Relaxed structures from a DFT study of Fe on Ga's site at the Ga core of the 90° Shockley partial in GaAs (F-43m)

They can include metastable forms and reference structures, such as a clean host or a free molecule. Learned potentials proposed many of the starting structures, and made any amorphous part.

The defect in the dipole's cell (As288FeGa287, charge -1, net moment 4 μB), relaxed in r2SCAN:
576
Lattice="19.6274 -19.6999 0.0151 21.968 19.6999 -0.0305 0 0 16.0337" pbc="T T T"
As 20.446 -16.824 0.03
Ga 22.732 -15.99 0.03
As 15.68 -13.539 0.019
As 22.627 -13.533 0.018
Ga 17.998 -12.715 0.02
Ga 24.904 -12.667 0.009
As 10.978 -10.262 0.025
As 17.968 -10.253 0.015
As 24.879 -10.225 0.005
Ga 13.311 -9.43 0.005
Ga 20.287 -9.434 0.012
As 20.322 -6.975 0.009
As 27.204 -6.974 0
Ga 15.696 -6.151 0.006
Ga 29.512 -6.184 0.013
Ga 8.621 -6.104 0.024
Ga 22.641 -6.147 0.006
As 15.816 -3.691 0.001
As 22.763 -3.689 0.004
As 29.567 -3.734 0.003
As 8.552 -3.629 0.029
Ga 3.833 -2.868 0.031
Ga 18.176 -2.876 0.005
Ga 25.09 -2.858 -0.001
As 18.497 -0.428 0.005
Ga 20.832 0.422 0.001
As 35.45 2.815 0.004
As 7.642 2.912 0.002
As 21.127 2.871 -0.001
Ga 30.598 3.609 0.047
Ga 16.587 3.717 -0.008
Ga 23.469 3.706 0
Ga 37.758 3.699 -0.002
As 30.6 6.098 0.014
As 16.675 6.162 -0.002
As 23.578 6.163 0.001
Ga 32.938 6.945 -0.001
Ga 18.98 6.98 -0.004
Ga 25.915 6.974 0.005
As 12.134 9.43 -0.013
As 19.012 9.43 -0.001
As 25.952 9.44 0.002
Ga 14.437 10.209 0.007
Ga 21.315 10.259 -0.003
Ga 28.281 10.264 0.009
As 14.415 12.637 0.032
As 21.286 12.714 -0.005
As 28.267 12.738 -0.001
Ga 16.695 13.474 -0.02
Ga 23.591 13.541 -0.004
As 23.495 15.996 -0.007
Ga 18.864 16.8 -0.02
As 3.503 -0.414 0.109
Ga 1.159 0.42 0.055
Ga 8.103 0.47 0.109
Ga 13.819 0.598 0.143
Ga 31.888 -3.02 0.15
As 32.462 -0.631 0.586
Fe 11.43 0.649 1.526
As 34.713 -0.618 1.747
As 12.225 -3.6 1.889
As 10.92 2.967 1.945
As 16.986 -16.823 2.025
Ga 19.287 -15.989 2.03
As 19.17 -13.535 2.022
As 26.046 -13.491 2
Ga 14.468 -12.756 2.023
Ga 21.473 -12.712 2.02
As 14.465 -10.271 2.016
As 21.44 -10.256 2.013
As 28.303 -10.239 1.993
Ga 30.612 -9.484 2.002
Ga 9.813 -9.406 2.034
Ga 16.797 -9.441 2.02
Ga 23.74 -9.422 2.012
As 30.602 -7.062 2.01
As 16.837 -6.97 2.022
As 23.772 -6.971 2.008
As 9.825 -6.911 2.027
Ga 19.174 -6.156 2.014
Ga 26.079 -6.152 2.003
Ga 12.172 -6.083 1.961
As 5.053 -3.664 2.04
As 19.298 -3.694 2.017
As 26.181 -3.699 2.002
Ga 35.12 -3.032 1.988
Ga 21.639 -2.858 2.005
Ga 28.498 -2.905 2.017
Ga 14.64 -2.843 1.979
As 28.806 -0.452 1.97
As 15.044 -0.399 2.028
As 21.961 -0.41 1.992
Ga 17.392 0.42 1.99
Ga 24.337 0.42 1.96
Ga 39.286 0.423 1.994
As 4.252 2.875 2.016
As 17.677 2.868 1.997
As 24.632 2.869 1.991
Ga 34.152 3.561 2.002
Ga 19.997 3.699 1.998
Ga 27.018 3.652 2.007
Ga 6.495 3.772 1.989
Ga 13.178 3.822 2.008
As 27.086 6.128 2.001
As 34.102 6.066 1.997
As 13.256 6.24 2.005
As 20.113 6.154 2.001
Ga 29.436 6.931 2.03
Ga 8.698 7.035 1.955
Ga 15.565 6.985 2.008
Ga 22.43 6.985 2.003
As 15.577 9.418 2.015
As 22.471 9.444 2.003
As 29.46 9.422 2.012
Ga 17.867 10.246 2.004
Ga 24.789 10.27 2.004
As 17.831 12.692 2.003
As 24.771 12.733 2.002
Ga 20.118 13.525 1.998
Ga 27.092 13.571 2.008
As 20.013 15.977 1.99
Ga 22.294 16.815 1.991
As 21.983 19.273 2.001
Ga 32.903 -6.32 2.075
Ga 7.375 -2.784 2.074
Ga 4.71 0.432 2.078
As 31.711 2.779 2.091
As 32.884 -3.909 2.154
As 7.121 -0.321 2.207
Ga 31.114 0.381 2.317
As 11.721 -0.385 3.715
As 38.09 -0.433 3.936
Ga 35.69 0.391 3.92
As 20.445 -16.827 4.032
Ga 22.732 -15.993 4.036
As 15.672 -13.555 4.023
As 22.619 -13.541 4.024
Ga 17.992 -12.727 4.024
Ga 24.905 -12.707 4.019
As 10.978 -10.275 4.031
As 17.968 -10.265 4.019
As 24.865 -10.262 4.014
Ga 27.158 -9.451 4.003
Ga 13.301 -9.408 4.014
Ga 20.285 -9.442 4.016
As 20.324 -6.984 4.012
As 27.161 -7.021 4.009
As 13.321 -6.917 3.996
Ga 29.465 -6.275 4.012
Ga 15.672 -6.118 4.021
Ga 22.638 -6.148 4.009
Ga 8.67 -6.023 4.04
As 29.484 -3.864 4.016
As 36.228 -3.756 4.033
As 22.759 -3.695 4.003
As 15.761 -3.646 4.026
Ga 3.798 -2.876 4.028
Ga 18.141 -2.856 4.011
Ga 25.079 -2.864 4.006
Ga 11.164 -2.785 3.953
As 3.479 -0.418 4.023
As 18.439 -0.405 4.035
As 25.377 -0.419 3.991
Ga 1.146 0.418 4.011
Ga 20.813 0.42 3.999
Ga 27.725 0.355 4.022
As 28.149 2.812 4.031
As 35.407 2.842 3.997
As 14.271 2.881 3.978
As 21.131 2.869 3.996
As 7.568 3.005 4.017
Ga 16.571 3.693 4.007
Ga 23.478 3.695 3.996
Ga 37.743 3.682 3.989
Ga 9.831 3.852 3.975
As 16.674 6.145 4.011
As 23.588 6.158 4
As 9.835 6.269 3.961
Ga 32.936 6.927 4.011
Ga 12.131 7.036 4.009
Ga 18.976 6.97 4.007
Ga 25.925 6.977 4.002
As 19.007 9.422 4.007
As 25.967 9.449 4.002
As 12.128 9.457 4.006
Ga 14.44 10.205 4.029
Ga 21.308 10.254 4.006
Ga 28.3 10.286 4.011
As 21.274 12.709 4.003
As 28.306 12.773 4.006
Ga 16.684 13.497 4.013
Ga 23.577 13.533 4.001
As 23.469 15.988 3.996
Ga 18.848 16.816 3.987
As 8.693 -3.513 4.051
Ga 31.742 -3.034 4.135
Ga 14.001 0.421 4.076
Ga 30.567 3.593 4.104
As 30.593 6.086 4.057
As 14.421 12.625 4.058
Ga 8.084 0.62 4.324
As 31.326 -0.665 4.485
Ga 10.299 0.609 5.398
As 28.933 -0.538 5.929
As 10.935 2.939 5.925
As 16.956 -16.833 6.029
Ga 19.265 -16.005 6.032
As 19.157 -13.547 6.031
As 26.037 -13.495 6.037
Ga 14.499 -12.724 6.029
Ga 21.462 -12.723 6.028
As 14.48 -10.252 6.014
As 21.428 -10.266 6.023
As 28.302 -10.24 6.008
Ga 30.606 -9.462 6.025
Ga 9.814 -9.414 6.036
Ga 16.808 -9.434 6.02
Ga 23.727 -9.432 6.015
As 16.846 -6.971 6.01
As 23.753 -6.983 6.016
As 30.597 -7.041 6.029
As 9.825 -6.92 6.039
Ga 19.179 -6.155 6.012
Ga 26.058 -6.171 6.012
Ga 12.17 -6.077 6.021
As 5.003 -3.707 6.026
As 19.3 -3.698 6.002
As 26.14 -3.729 6.015
As 12.225 -3.589 6.027
Ga 21.637 -2.864 6.003
Ga 28.431 -2.913 5.992
Ga 35.066 -2.918 6.027
Ga 7.303 -2.819 6.032
As 34.797 -0.461 5.99
As 21.935 -0.416 5.994
Ga 24.268 0.426 5.989
Ga 39.245 0.409 5.963
As 4.229 2.877 6.031
As 17.686 2.864 6.01
As 24.609 2.873 6.007
Ga 13.22 3.739 5.99
Ga 20.007 3.688 6.003
Ga 26.98 3.684 6.009
Ga 34.215 3.659 6.041
Ga 6.485 3.766 6.04
As 20.118 6.148 6.008
As 34.147 6.13 6.015
As 13.253 6.181 5.995
As 27.071 6.15 6.013
Ga 8.694 7.03 5.981
Ga 15.554 6.974 6.018
Ga 22.434 6.973 6.005
Ga 29.42 6.953 6.04
As 15.574 9.411 6.033
As 22.468 9.432 6.006
As 29.454 9.434 6.022
Ga 17.866 10.241 6.011
Ga 24.784 10.251 6.006
As 17.833 12.686 6.013
As 24.753 12.711 6.003
Ga 20.115 13.536 6.004
Ga 27.068 13.537 6.003
As 20.01 15.991 5.998
Ga 22.292 16.826 5.999
As 21.989 19.285 5.983
Ga 32.896 -6.272 6.07
As 32.857 -3.855 6.119
Ga 14.628 -2.792 6.058
As 6.755 -0.406 6.111
Ga 4.478 0.414 6.072
Ga 17.304 0.42 6.065
As 31.884 2.802 6.106
As 14.915 -0.338 6.195
Ga 32.482 0.395 6.304
As 10.186 -0.399 7.672
Ga 10.812 -2.79 7.928
Ga 27.746 0.378 7.884
Ga 9.861 3.789 7.941
As 20.428 -16.831 8.04
Ga 22.711 -15.996 8.04
As 15.676 -13.547 8.037
As 22.615 -13.54 8.034
Ga 17.993 -12.721 8.038
Ga 24.892 -12.674 8.026
As 10.976 -10.274 8.044
As 17.964 -10.259 8.029
As 24.866 -10.235 8.022
Ga 13.308 -9.438 8.023
Ga 20.281 -9.438 8.027
Ga 27.165 -9.428 8.009
As 13.352 -6.962 7.999
As 20.313 -6.98 8.023
As 27.178 -6.993 8.017
Ga 15.697 -6.151 8.019
Ga 22.628 -6.151 8.02
Ga 29.48 -6.21 8.028
Ga 8.594 -6.13 8.041
As 29.504 -3.78 8.012
As 36.217 -3.759 8.02
As 8.504 -3.67 8.045
As 15.823 -3.693 8.009
As 22.738 -3.695 8.017
Ga 3.814 -2.871 8.041
Ga 18.182 -2.874 8.014
Ga 25.055 -2.86 8.009
As 18.518 -0.429 8.004
As 25.368 -0.418 7.988
As 38.225 -0.433 8.007
Ga 35.89 0.348 8.018
Ga 20.837 0.421 7.997
As 28.144 2.827 8
As 35.439 2.807 8.026
As 7.625 2.883 8.013
As 21.132 2.869 8.012
As 14.358 3.009 8.011
Ga 23.47 3.7 8.011
Ga 37.743 3.69 8.019
Ga 16.64 3.761 8.014
As 30.591 6.075 8.037
As 9.836 6.22 7.969
As 16.71 6.193 8.019
As 23.579 6.157 8.015
Ga 32.93 6.928 8.022
Ga 12.133 7.002 7.995
Ga 19.005 7 8.013
Ga 25.912 6.969 8.02
As 12.131 9.428 8
As 19.023 9.444 8.015
As 25.945 9.432 8.017
Ga 14.429 10.227 8.035
Ga 28.273 10.248 8.027
Ga 21.322 10.267 8.01
As 21.283 12.72 8.007
As 28.247 12.715 8.016
Ga 16.679 13.502 8.011
Ga 23.586 13.541 8.008
As 23.481 15.995 8.002
Ga 18.846 16.808 8.006
Ga 31.791 -3.013 8.145
As 3.464 -0.419 8.111
Ga 1.124 0.412 8.052
Ga 7.902 0.403 8.093
Ga 30.562 3.575 8.073
As 14.401 12.66 8.068
Ga 13.879 0.629 8.274
As 32.218 -0.653 8.492
Ga 11.643 0.622 9.31
As 12.24 -3.583 9.875
As 34.645 -0.511 9.917
As 10.965 2.94 9.918
As 16.984 -16.829 10.044
Ga 19.282 -15.994 10.048
As 19.169 -13.539 10.04
As 26.041 -13.499 10.013
Ga 14.463 -12.766 10.042
Ga 21.47 -12.716 10.038
As 14.463 -10.28 10.032
As 21.433 -10.261 10.031
As 28.303 -10.24 10.005
Ga 30.614 -9.484 10.014
Ga 9.814 -9.407 10.05
Ga 16.795 -9.446 10.036
Ga 23.732 -9.427 10.029
As 30.607 -7.065 10.016
As 16.835 -6.977 10.036
As 23.757 -6.977 10.025
As 9.828 -6.911 10.038
Ga 19.169 -6.159 10.031
Ga 26.062 -6.162 10.019
Ga 12.175 -6.068 9.966
As 19.291 -3.699 10.033
As 26.144 -3.712 10.015
Ga 21.626 -2.861 10.024
Ga 28.452 -2.921 10.014
Ga 35.103 -2.901 10.026
Ga 14.678 -2.818 9.991
As 28.686 -0.464 9.961
As 15.207 -0.405 10.05
As 21.908 -0.41 10.024
Ga 17.492 0.413 10.034
Ga 24.251 0.427 9.99
Ga 39.317 0.417 10.016
As 4.234 2.871 10.027
As 17.711 2.869 10.016
As 24.615 2.871 10.017
Ga 34.161 3.535 10.034
Ga 20.016 3.701 10.02
Ga 26.999 3.665 10.017
Ga 6.48 3.761 9.985
Ga 13.205 3.834 9.982
As 34.096 6.049 10.019
As 27.078 6.137 10.024
As 20.126 6.156 10.017
As 13.268 6.25 10.016
Ga 29.434 6.924 10.048
Ga 8.694 7.033 9.964
Ga 15.574 6.998 10.02
Ga 22.437 6.987 10.019
As 15.582 9.43 10.031
As 22.472 9.445 10.017
As 29.46 9.418 10.03
Ga 17.872 10.255 10.019
Ga 24.788 10.269 10.02
As 17.835 12.699 10.016
As 24.764 12.73 10.016
Ga 20.122 13.53 10.013
Ga 27.081 13.563 10.022
As 20.019 15.979 10.004
Ga 22.298 16.816 10.008
As 22.012 19.274 10.029
Ga 32.888 -6.249 10.105
As 5.032 -3.675 10.052
Ga 7.348 -2.802 10.089
Ga 4.655 0.425 10.099
As 31.701 2.736 10.114
As 32.859 -3.824 10.171
As 7.034 -0.347 10.234
Ga 30.977 0.352 10.311
As 11.774 -0.377 11.613
Ga 11.187 -2.764 11.93
Ga 27.623 0.39 11.947
Ga 35.847 0.388 11.871
Ga 9.837 3.832 11.93
As 15.682 -13.548 12.042
As 22.62 -13.544 12.043
Ga 17.998 -12.721 12.041
Ga 24.906 -12.712 12.032
As 10.978 -10.276 12.047
As 17.969 -10.262 12.037
As 24.863 -10.267 12.029
Ga 27.156 -9.462 12.015
Ga 13.301 -9.409 12.026
Ga 20.286 -9.44 12.035
As 20.321 -6.983 12.032
As 27.154 -7.033 12.021
As 13.324 -6.918 12.001
Ga 29.465 -6.317 12.017
Ga 15.677 -6.126 12.037
Ga 22.633 -6.15 12.028
Ga 8.676 -6.015 12.047
As 29.456 -3.908 12
As 15.775 -3.658 12.038
As 22.746 -3.696 12.026
As 36.244 -3.748 12.02
Ga 18.152 -2.86 12.036
Ga 25.063 -2.871 12.02
As 25.312 -0.419 12.013
As 38.207 -0.429 12.001
Ga 14.055 0.404 12.023
As 28.137 2.819 12.042
As 35.44 2.834 12.025
As 14.278 2.875 11.967
As 21.134 2.873 12.028
As 7.566 3.003 12.013
Ga 16.574 3.691 12.008
Ga 23.474 3.706 12.021
Ga 37.754 3.693 12.01
As 16.68 6.142 12.02
As 23.587 6.167 12.023
As 9.84 6.256 11.958
Ga 32.937 6.925 12.026
Ga 12.132 7.04 12.011
Ga 18.981 6.969 12.018
Ga 25.923 6.988 12.022
As 19.013 9.42 12.018
As 12.129 9.461 12.021
As 25.967 9.458 12.022
Ga 14.44 10.217 12.038
Ga 21.313 10.255 12.021
Ga 28.301 10.293 12.025
As 21.281 12.709 12.018
As 28.31 12.78 12.019
Ga 16.692 13.509 12.023
Ga 23.582 13.535 12.019
As 23.477 15.99 12.015
Ga 18.872 16.818 12.008
As 20.448 -16.828 12.053
Ga 22.735 -15.996 12.054
As 8.707 -3.503 12.053
Ga 3.806 -2.875 12.051
As 3.511 -0.415 12.086
As 18.486 -0.413 12.09
Ga 1.175 0.42 12.05
Ga 20.83 0.423 12.057
Ga 30.575 3.578 12.115
As 30.593 6.076 12.077
As 14.425 12.643 12.063
Ga 31.679 -3.036 12.182
Ga 8.069 0.616 12.299
As 31.168 -0.634 12.671
Ga 10.336 0.649 13.249
As 28.886 -0.61 13.782
As 34.858 -0.462 13.911
As 10.916 2.958 13.914
As 19.166 -13.54 14.049
Ga 14.506 -12.714 14.043
Ga 21.469 -12.719 14.047
As 21.432 -10.263 14.041
As 14.482 -10.244 14.03
As 28.309 -10.241 14.02
Ga 30.613 -9.463 14.043
Ga 16.811 -9.431 14.039
Ga 23.732 -9.433 14.032
As 16.848 -6.969 14.031
As 23.756 -6.985 14.033
As 30.607 -7.038 14.045
As 9.83 -6.911 14.049
Ga 19.181 -6.156 14.035
Ga 26.063 -6.186 14.028
Ga 12.176 -6.082 14.024
As 5.029 -3.69 14.045
As 19.304 -3.699 14.031
As 26.134 -3.742 14.028
As 12.237 -3.595 14.012
Ga 28.442 -3.009 13.992
Ga 21.642 -2.863 14.034
Ga 35.097 -2.925 14.01
Ga 7.341 -2.813 14.047
As 21.953 -0.415 14.046
Ga 24.279 0.436 14.035
Ga 39.33 0.421 13.996
As 17.67 2.864 14.026
As 24.609 2.882 14.031
Ga 13.196 3.746 13.95
Ga 19.999 3.693 14.028
Ga 26.977 3.691 14.02
Ga 34.247 3.673 14.044
Ga 6.502 3.773 14.044
As 34.154 6.141 14.031
As 13.25 6.186 14.001
As 20.112 6.15 14.027
As 27.072 6.156 14.031
Ga 8.706 7.026 13.981
Ga 15.553 6.969 14.019
Ga 22.43 6.98 14.026
As 15.577 9.405 14.036
As 22.469 9.438 14.026
As 29.455 9.442 14.036
Ga 17.87 10.232 14.021
Ga 24.788 10.261 14.027
As 17.844 12.675 14.015
As 24.763 12.721 14.023
Ga 20.126 13.528 14.022
Ga 27.081 13.551 14.021
As 20.03 15.981 14.014
Ga 22.31 16.822 14.022
As 22.044 19.284 14.029
As 16.975 -16.827 14.052
Ga 19.279 -15.997 14.056
As 26.047 -13.49 14.051
Ga 9.815 -9.407 14.05
Ga 32.908 -6.273 14.078
As 32.879 -3.845 14.123
Ga 14.634 -2.824 14.062
Ga 4.559 0.426 14.128
Ga 17.317 0.423 14.085
As 31.918 2.805 14.128
As 4.249 2.881 14.052
Ga 29.421 6.96 14.052
As 6.879 -0.387 14.189
As 14.911 -0.366 14.164
Ga 32.598 0.412 14.35
As 10.553 -0.332 15.599
Ga 10.888 -2.786 15.945
Ga 27.898 0.405 15.937
Ga 35.939 0.371 15.913
Ga 9.871 3.815 15.949
Ga 27.182 -9.418 16.025
As 13.349 -6.954 16.016
As 36.242 -3.788 16.002
As 25.491 -0.417 15.967
As 38.251 -0.436 16.003
As 28.185 2.851 15.997
As 14.25 2.994 16.02
As 9.843 6.239 15.985
Ga 12.14 7.005 16.009
